Relaxed surfaces of Ti5C3As2 (R-3m)

Miller indices refer to the conventional cell with roughly a = 3.2 Å, c = 43.8 Å. A slab's termination, or an adsorbate's site, needn't be the most stable one. Unless it was free, the lattice is the bulk crystal's, which may come from another functional.

A (0001) slab with As2C2Ti3 beyond the crystal's formula (As4C5Ti8), relaxed in r2SCAN:
17
Lattice="3.1713 0 0 -1.5857 2.7464 0 0 0 37.6212" pbc="T T F"
As 0 0 7.16
Ti 1.586 0.915 9.226
C 0 1.831 10.305
Ti 0 0 11.58
C 1.586 0.915 12.845
Ti 0 1.831 13.932
As 0 0 15.797
Ti 0 1.831 17.675
C 1.586 0.915 18.811
Ti 0 0 19.947
As 0 1.831 21.824
Ti 0 0 23.689
C 1.586 0.915 24.776
Ti 0 1.831 26.041
C 0 0 27.316
Ti 1.586 0.915 28.395
As 0 1.831 30.461

A (0001) slab with As2CTi2 beyond the crystal's formula (As4C4Ti7), relaxed in r2SCAN:
15
Lattice="3.1713 0 0 -1.5857 2.7464 0 0 0 35.1899" pbc="T T F"
As 0 0 7.207
Ti 0 1.831 9.244
C 1.586 0.915 10.385
Ti 0 0 11.543
As 0 1.831 13.373
Ti 0 0 15.257
C 1.586 0.915 16.324
Ti 0 1.831 17.595
C 0 0 18.866
Ti 1.586 0.915 19.933
As 0 1.831 21.817
Ti 1.586 0.915 23.647
C 0 0 24.805
Ti 0 1.831 25.946
As 1.586 0.915 27.983

A (0001) slab with As4Ti2 beyond the crystal's formula (As8C6Ti12), relaxed in r2SCAN:
26
Lattice="3.1713 0 0 0 5.4929 0 0 0 37.6212" pbc="T T F"
As 1.586 0.896 9.629
As 0 3.672 9.627
Ti 1.586 2.743 11.663
Ti 0 5.49 11.669
C 0 1.829 12.806
C 1.586 4.573 12.807
Ti 1.586 0.913 13.964
Ti 0 3.659 13.963
As 1.586 2.745 15.8
As 0 5.491 15.801
Ti 1.586 0.915 17.675
Ti 0 3.662 17.676
C 0 1.831 18.81
C 1.586 4.577 18.811
Ti 0 0 19.946
Ti 1.586 2.747 19.946
As 1.586 0.917 21.821
As 0 3.663 21.821
Ti 0 0.003 23.657
Ti 1.586 2.75 23.658
C 0 1.835 24.814
C 1.586 4.58 24.816
Ti 1.586 0.918 25.952
Ti 0 3.665 25.958
As 0 0.019 27.992
As 1.586 2.737 27.994
